Relaxed structures from a DFT study of O2 adsorbed on hydroxylated anatase TiO2(001), with 4.7 terminal OH per nm²

They can include metastable forms and reference structures, such as a clean host or a free molecule. Learned potentials proposed many of the starting structures, and made any amorphous part.

A slab (H12O80Ti36, net moment 2 μB), relaxed in r2SCAN+rVV10 with the first 63 atoms held:
128
Lattice="11.3252 0 0 0 11.3252 0 0 0 29" pbc="T T F"
H 8.209 0.358 5
H 1.219 0.565 5.51
H 5.074 3.08 5.616
O 7.602 0.597 5.709
H 11.316 2.146 5.725
O 0.296 0.587 5.818
O 3.492 0.589 5.821
H 3.692 1.567 5.768
H 7.426 2.144 5.76
O 11.254 3.138 5.788
O 4.137 3.077 5.883
O 7.269 3.125 5.881
O 0.017 5.879 6.621
O 3.733 5.895 6.627
O 7.56 5.909 6.598
O 11.28 9.149 6.622
O 3.805 9.166 6.598
O 7.571 9.197 6.658
Ti 11.31 4.165 7.205
Ti 3.755 10.856 7.22
Ti 7.536 10.867 7.233
Ti 3.772 4.221 7.28
Ti 7.527 4.213 7.252
Ti 11.322 10.812 7.269
Ti -0.001 7.499 7.414
Ti 3.772 7.538 7.405
Ti 7.549 7.511 7.417
O 9.453 11.131 7.65
O 5.666 11.151 7.643
O 1.909 3.917 7.657
O 9.411 4.004 7.693
O 5.644 4.198 7.778
O 5.663 7.532 7.775
O 9.434 7.519 7.785
O 1.884 7.566 7.78
O 1.871 10.9 7.752
O 3.765 3.738 9.233
O 7.541 3.722 9.218
O 11.323 3.737 9.187
O 7.551 11.246 9.197
O 11.315 11.25 9.237
O 3.781 11.277 9.204
O 3.774 7.502 9.328
O 7.546 7.479 9.333
O 11.324 7.494 9.337
Ti 1.874 3.714 9.639
Ti 9.431 3.734 9.633
Ti 5.655 11.305 9.639
Ti 9.438 11.298 9.65
Ti 5.659 3.75 9.663
Ti 1.887 7.501 9.727
Ti 5.658 7.518 9.728
Ti 9.437 7.51 9.728
Ti 1.89 11.271 9.658
O 1.877 1.839 10.058
O 5.665 1.846 10.059
O 9.434 1.844 10.06
O 1.883 5.615 10.093
O 5.657 5.631 10.125
O 9.435 5.617 10.103
O 1.894 9.389 10.119
O 5.66 9.404 10.093
O 9.427 9.398 10.096
O 5.645 11.287 11.607
O 9.439 11.294 11.636
O 1.87 3.721 11.672
O 5.667 3.721 11.694
O 9.432 3.723 11.68
O 1.887 7.512 11.67
O 5.657 7.516 11.699
O 9.43 7.508 11.687
O 1.884 11.294 11.656
Ti 1.885 9.413 12.039
Ti 5.655 9.409 12.03
Ti 9.429 9.413 12.028
Ti 5.652 1.83 12.082
Ti 1.886 1.861 12.106
Ti 9.43 1.863 12.096
Ti 1.881 5.612 12.096
Ti 5.667 5.589 12.126
Ti 9.434 5.601 12.127
O 3.768 9.411 12.435
O 7.543 9.407 12.421
O 11.32 9.382 12.426
O 3.762 1.841 12.536
O 7.552 1.81 12.506
O 11.316 1.806 12.548
O 3.776 5.612 12.53
O 11.323 5.596 12.541
O 7.542 5.616 12.576
O 5.669 1.446 13.981
O 1.895 6.042 13.99
O 1.878 9.427 13.993
O 9.432 9.428 13.973
O 5.659 9.473 13.979
O 1.879 1.718 14.095
O 9.413 1.697 14.091
O 5.632 5.794 14.113
O 9.454 5.87 14.068
Ti 7.542 9.399 14.343
Ti 11.317 9.405 14.341
Ti 3.771 9.434 14.356
Ti 0.005 1.434 14.514
Ti 3.788 1.423 14.52
Ti 7.543 1.381 14.475
Ti 0.011 6.094 14.51
Ti 3.77 6.103 14.482
Ti 7.557 6.054 14.557
O 3.806 7.783 15.119
O 7.529 7.773 15.127
O 11.303 7.796 15.147
O 7.587 11.049 15.14
O 11.299 11.094 15.099
O 3.733 11.065 15.16
O 4.071 2.495 15.906
O 7.214 2.493 15.908
O 0.25 5.027 15.901
O 3.42 4.976 15.901
O 11.275 2.491 16.034
H 3.859 3.472 15.974
H 0.104 4.044 16.012
H 7.547 4.053 16.042
O 7.613 5.044 15.99
H 6.279 2.487 16.186
H 2.486 4.981 16.175
H 10.709 2.207 16.762
O 9.377 0.552 17.585
O 8.337 0.496 18.19

A slab (H12O80Ti36, net moment 2 μB), relaxed in r2SCAN+rVV10 with the first 63 atoms held:
128
Lattice="11.3252 0 0 0 11.3252 0 0 0 29" pbc="T T F"
H 8.209 0.358 5
H 1.219 0.565 5.51
H 5.074 3.08 5.616
O 7.602 0.597 5.709
H 11.316 2.146 5.725
O 0.296 0.587 5.818
O 3.492 0.589 5.821
H 3.692 1.567 5.768
H 7.426 2.144 5.76
O 11.254 3.138 5.788
O 4.137 3.077 5.883
O 7.269 3.125 5.881
O 0.017 5.879 6.621
O 3.733 5.895 6.627
O 7.56 5.909 6.598
O 11.28 9.149 6.622
O 3.805 9.166 6.598
O 7.571 9.197 6.658
Ti 11.31 4.165 7.205
Ti 3.755 10.856 7.22
Ti 7.536 10.867 7.233
Ti 3.772 4.221 7.28
Ti 7.527 4.213 7.252
Ti 11.322 10.812 7.269
Ti -0.001 7.499 7.414
Ti 3.772 7.538 7.405
Ti 7.549 7.511 7.417
O 9.453 11.131 7.65
O 5.666 11.151 7.643
O 1.909 3.917 7.657
O 9.411 4.004 7.693
O 5.644 4.198 7.778
O 5.663 7.532 7.775
O 9.434 7.519 7.785
O 1.884 7.566 7.78
O 1.871 10.9 7.752
O 3.765 3.738 9.233
O 7.541 3.722 9.218
O 11.323 3.737 9.187
O 7.551 11.246 9.197
O 11.315 11.25 9.237
O 3.781 11.277 9.204
O 3.774 7.502 9.328
O 7.546 7.479 9.333
O 11.324 7.494 9.337
Ti 1.874 3.714 9.639
Ti 9.431 3.734 9.633
Ti 5.655 11.305 9.639
Ti 9.438 11.298 9.65
Ti 5.659 3.75 9.663
Ti 1.887 7.501 9.727
Ti 5.658 7.518 9.728
Ti 9.437 7.51 9.728
Ti 1.89 11.271 9.658
O 1.877 1.839 10.058
O 5.665 1.846 10.059
O 9.434 1.844 10.06
O 1.883 5.615 10.093
O 5.657 5.631 10.125
O 9.435 5.617 10.103
O 1.894 9.389 10.119
O 5.66 9.404 10.093
O 9.427 9.398 10.096
O 5.645 11.288 11.607
O 9.438 11.294 11.636
O 1.87 3.721 11.672
O 5.668 3.721 11.693
O 9.431 3.723 11.679
O 1.887 7.512 11.67
O 5.655 7.517 11.699
O 9.432 7.508 11.688
O 1.885 11.295 11.656
Ti 1.885 9.413 12.039
Ti 5.654 9.409 12.031
Ti 9.429 9.413 12.029
Ti 5.652 1.83 12.084
Ti 1.885 1.861 12.106
Ti 9.429 1.863 12.095
Ti 1.882 5.613 12.096
Ti 5.668 5.588 12.125
Ti 9.434 5.599 12.126
O 3.768 9.413 12.437
O 7.543 9.406 12.42
O 11.321 9.385 12.427
O 3.761 1.842 12.537
O 7.552 1.809 12.507
O 11.315 1.804 12.547
O -0.001 5.595 12.54
O 3.777 5.61 12.529
O 7.542 5.619 12.573
O 5.669 1.453 13.983
O 1.896 6.043 13.989
O 1.878 9.424 13.993
O 9.432 9.432 13.973
O 5.659 9.479 13.979
O 1.877 1.722 14.096
O 9.413 1.701 14.091
O 5.633 5.785 14.113
O 9.453 5.859 14.069
Ti 7.543 9.402 14.343
Ti 11.317 9.406 14.341
Ti 3.77 9.437 14.357
Ti 0.004 1.436 14.514
Ti 3.787 1.428 14.521
Ti 7.543 1.383 14.477
Ti 0.011 6.09 14.508
Ti 3.772 6.101 14.481
Ti 7.557 6.053 14.557
O 3.818 7.78 15.11
O 7.529 7.773 15.122
O 11.291 7.792 15.137
O 7.589 11.051 15.139
O 11.297 11.097 15.098
O 3.732 11.069 15.159
O 4.064 2.5 15.907
O 7.221 2.497 15.91
O 0.257 5.03 15.905
O 3.417 4.984 15.907
O 11.268 2.491 16.037
H 3.853 3.477 15.978
H 0.11 4.048 16.015
H 7.549 4.057 16.045
O 7.613 5.048 15.993
H 6.29 2.486 16.197
H 2.482 4.992 16.178
H 10.7 2.226 16.768
O 1.904 9.076 17.158
O 1.903 7.945 17.573

A slab (H12O80Ti36, net moment 2 μB), relaxed in r2SCAN+rVV10 with the first 63 atoms held:
128
Lattice="11.3252 0 0 0 11.3252 0 0 0 29" pbc="T T F"
H 8.209 0.358 5
H 1.219 0.565 5.51
H 5.074 3.08 5.616
O 7.602 0.597 5.709
H 11.316 2.146 5.725
O 0.296 0.587 5.818
O 3.492 0.589 5.821
H 3.692 1.567 5.768
H 7.426 2.144 5.76
O 11.254 3.138 5.788
O 4.137 3.077 5.883
O 7.269 3.125 5.881
O 0.017 5.879 6.621
O 3.733 5.895 6.627
O 7.56 5.909 6.598
O 11.28 9.149 6.622
O 3.805 9.166 6.598
O 7.571 9.197 6.658
Ti 11.31 4.165 7.205
Ti 3.755 10.856 7.22
Ti 7.536 10.867 7.233
Ti 3.772 4.221 7.28
Ti 7.527 4.213 7.252
Ti 11.322 10.812 7.269
Ti -0.001 7.499 7.414
Ti 3.772 7.538 7.405
Ti 7.549 7.511 7.417
O 9.453 11.131 7.65
O 5.666 11.151 7.643
O 1.909 3.917 7.657
O 9.411 4.004 7.693
O 5.644 4.198 7.778
O 5.663 7.532 7.775
O 9.434 7.519 7.785
O 1.884 7.566 7.78
O 1.871 10.9 7.752
O 3.765 3.738 9.233
O 7.541 3.722 9.218
O 11.323 3.737 9.187
O 7.551 11.246 9.197
O 11.315 11.25 9.237
O 3.781 11.277 9.204
O 3.774 7.502 9.328
O 7.546 7.479 9.333
O 11.324 7.494 9.337
Ti 1.874 3.714 9.639
Ti 9.431 3.734 9.633
Ti 5.655 11.305 9.639
Ti 9.438 11.298 9.65
Ti 5.659 3.75 9.663
Ti 1.887 7.501 9.727
Ti 5.658 7.518 9.728
Ti 9.437 7.51 9.728
Ti 1.89 11.271 9.658
O 1.877 1.839 10.058
O 5.665 1.846 10.059
O 9.434 1.844 10.06
O 1.883 5.615 10.093
O 5.657 5.631 10.125
O 9.435 5.617 10.103
O 1.894 9.389 10.119
O 5.66 9.404 10.093
O 9.427 9.398 10.096
O 5.648 11.288 11.608
O 9.44 11.294 11.636
O 1.872 3.721 11.671
O 5.666 3.722 11.694
O 9.431 3.723 11.68
O 1.888 7.511 11.67
O 5.657 7.516 11.698
O 9.429 7.507 11.687
O 1.881 11.294 11.657
Ti 1.885 9.413 12.039
Ti 5.655 9.409 12.03
Ti 9.429 9.413 12.028
Ti 5.652 1.831 12.084
Ti 1.886 1.862 12.105
Ti 9.431 1.863 12.096
Ti 1.881 5.613 12.097
Ti 5.667 5.59 12.126
Ti 9.433 5.6 12.127
O 3.769 9.412 12.434
O 7.543 9.404 12.421
O 11.32 9.377 12.426
O 3.762 1.838 12.535
O 7.553 1.811 12.507
O 11.316 1.808 12.547
O 3.776 5.612 12.531
O 11.323 5.596 12.541
O 7.542 5.616 12.576
O 5.669 1.46 13.984
O 1.895 6.04 13.991
O 1.878 9.421 13.992
O 9.432 9.433 13.974
O 5.658 9.468 13.979
O 1.879 1.725 14.095
O 9.415 1.696 14.091
O 5.632 5.795 14.113
O 9.453 5.869 14.068
Ti 7.543 9.399 14.343
Ti 11.317 9.4 14.339
Ti 3.771 9.433 14.355
Ti 0.007 1.436 14.514
Ti 3.787 1.424 14.521
Ti 7.543 1.385 14.477
Ti 0.01 6.09 14.51
Ti 3.77 6.103 14.483
Ti 7.557 6.055 14.558
O 3.806 7.782 15.12
O 7.531 7.774 15.128
O 11.3 7.793 15.147
O 7.578 11.051 15.133
O 11.311 11.095 15.089
O 3.733 11.064 15.157
O 4.06 2.49 15.913
O 7.224 2.494 15.915
O 0.245 5.018 15.898
O 3.422 4.974 15.901
O 11.27 2.478 16.045
H 3.857 3.468 15.979
H 0.093 4.038 16.02
H 7.552 4.053 16.045
O 7.614 5.045 15.989
H 6.295 2.481 16.206
H 2.487 4.977 16.173
H 10.739 2.175 16.79
O 9.508 10.256 17.391
O 9.452 0.121 17.562

A slab (H12O80Ti36), relaxed in r2SCAN+rVV10 with the first 63 atoms held:
128
Lattice="11.3252 0 0 0 11.3252 0 0 0 29" pbc="T T F"
H 8.209 0.358 5
H 1.219 0.565 5.51
H 5.074 3.08 5.616
O 7.602 0.597 5.709
H 11.316 2.146 5.725
O 0.296 0.587 5.818
O 3.492 0.589 5.821
H 3.692 1.567 5.768
H 7.426 2.144 5.76
O 11.254 3.138 5.788
O 4.137 3.077 5.883
O 7.269 3.125 5.881
O 0.017 5.879 6.621
O 3.733 5.895 6.627
O 7.56 5.909 6.598
O 11.28 9.149 6.622
O 3.805 9.166 6.598
O 7.571 9.197 6.658
Ti 11.31 4.165 7.205
Ti 3.755 10.856 7.22
Ti 7.536 10.867 7.233
Ti 3.772 4.221 7.28
Ti 7.527 4.213 7.252
Ti 11.322 10.812 7.269
Ti -0.001 7.499 7.414
Ti 3.772 7.538 7.405
Ti 7.549 7.511 7.417
O 9.453 11.131 7.65
O 5.666 11.151 7.643
O 1.909 3.917 7.657
O 9.411 4.004 7.693
O 5.644 4.198 7.778
O 5.663 7.532 7.775
O 9.434 7.519 7.785
O 1.884 7.566 7.78
O 1.871 10.9 7.752
O 3.765 3.738 9.233
O 7.541 3.722 9.218
O 11.323 3.737 9.187
O 7.551 11.246 9.197
O 11.315 11.25 9.237
O 3.781 11.277 9.204
O 3.774 7.502 9.328
O 7.546 7.479 9.333
O 11.324 7.494 9.337
Ti 1.874 3.714 9.639
Ti 9.431 3.734 9.633
Ti 5.655 11.305 9.639
Ti 9.438 11.298 9.65
Ti 5.659 3.75 9.663
Ti 1.887 7.501 9.727
Ti 5.658 7.518 9.728
Ti 9.437 7.51 9.728
Ti 1.89 11.271 9.658
O 1.877 1.839 10.058
O 5.665 1.846 10.059
O 9.434 1.844 10.06
O 1.883 5.615 10.093
O 5.657 5.631 10.125
O 9.435 5.617 10.103
O 1.894 9.389 10.119
O 5.66 9.404 10.093
O 9.427 9.398 10.096
O 5.655 11.292 11.62
O 9.446 11.296 11.641
O 1.862 3.716 11.676
O 5.677 3.722 11.693
O 9.43 3.724 11.677
O 1.892 7.506 11.675
O 5.648 7.516 11.696
O 9.426 7.508 11.683
O 1.886 11.29 11.652
Ti 1.888 9.41 12.035
Ti 5.652 9.414 12.026
Ti 9.437 9.42 12.023
Ti 1.887 1.848 12.123
Ti 5.65 1.84 12.091
Ti 9.458 1.874 12.097
Ti 1.869 5.601 12.099
Ti 5.653 5.596 12.124
Ti 9.431 5.608 12.119
O 3.773 9.411 12.43
O 7.544 9.392 12.409
O 11.324 9.376 12.412
O 3.781 1.823 12.527
O 7.573 1.769 12.509
O 3.764 5.605 12.537
O 11.31 5.605 12.526
O 11.31 1.778 12.572
O 7.533 5.62 12.572
O 5.688 1.601 14.029
O 1.873 5.994 14.013
O 1.885 9.432 13.986
O 9.431 9.434 13.964
O 5.664 9.47 13.976
O 1.894 1.698 14.059
O 9.426 1.85 14.134
O 5.621 5.813 14.105
O 9.442 5.886 14.065
Ti 3.772 9.436 14.349
Ti 7.547 9.403 14.319
Ti 11.323 9.418 14.327
Ti 3.776 1.438 14.538
Ti 7.551 1.411 14.454
Ti 3.756 6.096 14.492
Ti 7.54 6.072 14.538
Ti 11.314 6.112 14.509
Ti 11.304 1.465 14.574
O 3.792 7.779 15.109
O 7.527 7.786 15.116
O 11.299 7.81 15.137
O 3.768 11.066 15.146
O 7.593 11.087 15.079
O 11.306 11.088 15.072
O 3.452 4.983 15.93
O 0.117 5.071 15.932
O 3.948 2.459 15.963
O 7.435 2.465 16.021
H 3.83 3.447 16.027
H 7.446 4.077 16.022
O 7.566 5.058 15.974
O 0.575 2.36 16.108
H 2.532 4.961 16.24
H 10.871 4.395 16.346
H 6.685 2.252 16.593
H 9.021 2.757 16.611
O 10.727 1.878 16.731
O 9.891 3.037 16.995

A slab (H12O80Ti36, net moment 2 μB), relaxed in r2SCAN+rVV10 with the first 63 atoms held:
128
Lattice="11.3252 0 0 0 11.3252 0 0 0 29" pbc="T T F"
H 8.21 0.36 5
H 1.22 0.56 5.51
H 5.07 3.08 5.62
O 7.6 0.6 5.71
H 11.32 2.15 5.72
O 0.3 0.59 5.82
O 3.49 0.59 5.82
H 3.69 1.57 5.77
H 7.43 2.14 5.76
O 11.25 3.14 5.79
O 4.14 3.08 5.88
O 7.27 3.12 5.88
O 0.02 5.88 6.62
O 3.73 5.9 6.63
O 7.56 5.91 6.6
O 3.8 9.17 6.6
O 11.28 9.15 6.62
O 7.57 9.2 6.66
Ti 7.53 4.21 7.25
Ti 11.31 4.16 7.2
Ti 3.76 10.86 7.22
Ti 7.54 10.87 7.23
Ti 3.77 4.22 7.28
Ti 11.32 10.81 7.27
Ti 0 7.5 7.41
Ti 3.77 7.54 7.4
Ti 7.55 7.51 7.42
O 5.67 11.15 7.64
O 9.45 11.13 7.65
O 1.91 3.92 7.66
O 9.41 4 7.69
O 1.87 10.9 7.75
O 5.64 4.2 7.78
O 5.66 7.53 7.78
O 9.43 7.52 7.78
O 1.88 7.57 7.78
O 3.76 3.74 9.23
O 7.54 3.72 9.22
O 11.32 3.74 9.19
O 7.55 11.25 9.2
O 11.32 11.25 9.24
O 3.78 11.28 9.2
O 3.77 7.5 9.33
O 7.55 7.48 9.33
O 11.32 7.49 9.34
Ti 1.87 3.71 9.64
Ti 9.43 3.73 9.63
Ti 5.66 11.3 9.64
Ti 9.44 11.3 9.65
Ti 5.66 3.75 9.66
Ti 1.89 7.5 9.73
Ti 5.66 7.52 9.73
Ti 9.44 7.51 9.73
Ti 1.89 11.27 9.66
O 1.88 1.84 10.06
O 5.66 1.85 10.06
O 9.43 1.84 10.06
O 1.88 5.62 10.09
O 5.66 5.63 10.12
O 9.44 5.62 10.1
O 1.89 9.39 10.12
O 5.66 9.4 10.09
O 9.43 9.4 10.1
O 5.646 11.286 11.604
O 9.438 11.296 11.637
O 1.868 3.722 11.67
O 5.666 3.722 11.694
O 9.429 3.722 11.674
O 1.887 7.514 11.673
O 5.655 7.517 11.7
O 9.428 7.508 11.689
O 1.883 11.296 11.659
Ti 1.883 9.415 12.039
Ti 5.653 9.409 12.033
Ti 9.428 9.414 12.029
Ti 5.651 1.831 12.08
Ti 1.885 1.862 12.108
Ti 9.428 1.863 12.099
Ti 1.881 5.614 12.094
Ti 5.667 5.587 12.122
Ti 9.433 5.599 12.122
O 3.767 9.416 12.437
O 7.542 9.408 12.421
O 11.32 9.385 12.428
O 3.76 1.843 12.537
O 7.55 1.811 12.508
O 11.314 1.808 12.55
O 3.776 5.612 12.526
O 11.322 5.595 12.538
O 7.542 5.618 12.57
O 5.667 1.444 13.981
O 1.894 6.04 13.988
O 1.877 9.422 13.994
O 9.431 9.432 13.974
O 5.658 9.479 13.979
O 1.877 1.719 14.097
O 9.411 1.699 14.092
O 5.632 5.782 14.11
O 9.452 5.857 14.066
Ti 7.542 9.401 14.344
Ti 11.316 9.403 14.341
Ti 3.768 9.436 14.357
Ti 0.003 1.434 14.516
Ti 3.787 1.425 14.521
Ti 7.539 1.382 14.478
Ti 0.009 6.087 14.505
Ti 3.772 6.098 14.478
Ti 7.556 6.052 14.555
O 3.819 7.778 15.107
O 7.527 7.771 15.12
O 11.289 7.789 15.136
O 7.588 11.05 15.142
O 11.297 11.095 15.1
O 3.73 11.066 15.161
O 4.067 2.5 15.905
O 7.21 2.497 15.907
O 0.252 5.026 15.902
O 3.416 4.982 15.904
O 11.272 2.486 16.04
H 3.854 3.476 15.975
H 0.103 4.045 16.017
H 7.545 4.057 16.045
O 7.612 5.048 15.992
H 6.277 2.49 16.188
H 2.481 4.99 16.175
H 10.734 2.205 16.788
O 1.915 9.029 17.17
O 1.912 7.887 17.552
